Relaxed structures: Imm2 Cu2SnTe3(010) on Pnnm CuSe2(101)

3 cells of Cu2SnTe3(010) on 2 of CuSe2(101), with [001] along [010]; the film is strained by +2.6% and −4.2% in the plane and +0.3% along its normal. The learned potential PET-MAD placed the film on the substrate, for up to three pairs of terminations. DFT then relaxed up to 6 Å on each side of the interface, with the rest of the substrate held and the rest of the film rigid, and the same atoms of each slab alone.

The interface (28 Cu, 32 Se, 6 Sn and 18 Te atoms), relaxed in r2SCAN+rVV10:
84
Lattice="6.1953 0 0 0 12.4942 0 0 0 38.4" pbc="T T F"
Se 0.744 2.771 7.391
Se 2.354 5.896 7.394
Se 0.744 9.018 7.391
Se 2.354 12.143 7.394
Cu 0.123 0.475 8.163
Cu 2.972 3.603 8.168
Cu 0.123 6.722 8.163
Cu 2.972 9.85 8.168
Se 3.843 1.189 8.398
Se 5.45 4.31 8.395
Se 3.843 7.436 8.398
Se 5.45 10.557 8.395
Se 0.748 0.565 10.53
Se 2.347 3.689 10.533
Se 0.748 6.812 10.53
Se 2.347 9.936 10.533
Cu 3.143 1.328 10.935
Cu 6.147 4.447 10.928
Cu 3.143 7.575 10.935
Cu 6.147 10.694 10.928
Se 5.468 2.075 11.55
Se 3.826 5.199 11.55
Se 5.468 8.322 11.55
Se 3.826 11.446 11.55
Se 2.385 1.465 13.415
Se 0.7 4.585 13.422
Se 2.381 7.725 13.399
Se 0.713 10.861 13.447
Cu 0.027 2.219 14.039
Cu 3.05 5.367 14.031
Cu 0.031 8.499 14.011
Cu 3.079 11.599 14.082
Se 5.46 6.126 14.446
Se 3.811 2.991 14.454
Se 3.809 9.21 14.51
Se 5.476 12.355 14.53
Se 0.685 2.356 16.502
Se 2.349 5.469 16.49
Se 0.706 8.621 16.458
Se 2.394 11.72 16.594
Cu 3.116 3.109 16.846
Cu 6.115 6.144 16.811
Cu 3.146 9.266 16.898
Cu 6.19 12.421 16.974
Se 5.393 3.883 17.532
Se 5.39 10.098 17.525
Se 3.873 0.859 17.582
Se 3.878 6.905 17.69
Cu 2.966 1.615 19.71
Te 1.21 12.267 19.731
Te 1.867 3.928 19.771
Te 1.327 7.985 19.824
Cu 3.098 6.173 19.863
Cu 2.444 10.165 20.272
Te 4.277 1.87 21.949
Sn 0.135 3.905 21.954
Te 4.346 5.981 22.062
Te 4.222 10.167 22.077
Sn 6.183 8.1 22.185
Sn 6.133 12.263 22.156
Cu 2.999 1.863 24.205
Cu 2.97 5.957 24.247
Cu 2.948 10.172 24.292
Te 1.49 3.901 24.396
Te 1.537 12.269 24.433
Te 1.552 8.068 24.466
Te 4.614 1.833 26.211
Te 4.614 5.998 26.211
Te 4.614 10.162 26.211
Cu 6.054 3.914 26.334
Cu 6.054 8.079 26.334
Cu 6.054 12.244 26.334
Te 1.228 3.913 28.508
Te 1.228 8.077 28.508
Te 1.228 12.242 28.508
Sn 3.144 1.832 28.579
Sn 3.144 5.997 28.579
Sn 3.144 10.162 28.579
Cu 5.594 3.912 30.222
Cu 5.594 8.077 30.222
Cu 5.594 12.242 30.222
Te 4.438 1.832 30.996
Te 4.438 5.996 30.996
Te 4.438 10.161 30.996

The strained slab of Imm2 Cu2SnTe3(010) alone (12 Cu, 6 Sn and 18 Te atoms), relaxed in r2SCAN+rVV10:
36
Lattice="6.1953 0 0 0 12.4942 0 0 0 25.6" pbc="T T F"
Te 1.345 3.915 7.13
Te 1.345 8.079 7.13
Te 1.344 12.244 7.131
Cu 2.481 1.832 7.915
Cu 2.481 5.997 7.915
Cu 2.481 10.162 7.915
Sn 0.026 3.916 9.534
Sn 0.026 8.08 9.534
Sn 0.026 12.245 9.534
Te 4.299 1.833 9.622
Te 4.3 5.998 9.622
Te 4.299 10.162 9.622
Cu 2.936 1.834 11.79
Cu 2.936 5.998 11.79
Cu 2.936 10.163 11.79
Te 1.497 3.916 11.894
Te 1.497 8.081 11.894
Te 1.497 12.245 11.895
Te 4.601 1.833 13.717
Te 4.601 5.997 13.717
Te 4.601 10.162 13.717
Cu 6.041 3.914 13.841
Cu 6.041 8.078 13.841
Cu 6.041 12.243 13.841
Te 1.215 3.912 16.015
Te 1.215 8.077 16.015
Te 1.215 12.242 16.015
Sn 3.131 1.832 16.085
Sn 3.131 5.996 16.085
Sn 3.131 10.161 16.085
Cu 5.581 3.912 17.728
Cu 5.581 8.076 17.728
Cu 5.581 12.241 17.728
Te 4.425 1.831 18.503
Te 4.425 5.996 18.503
Te 4.425 10.161 18.503
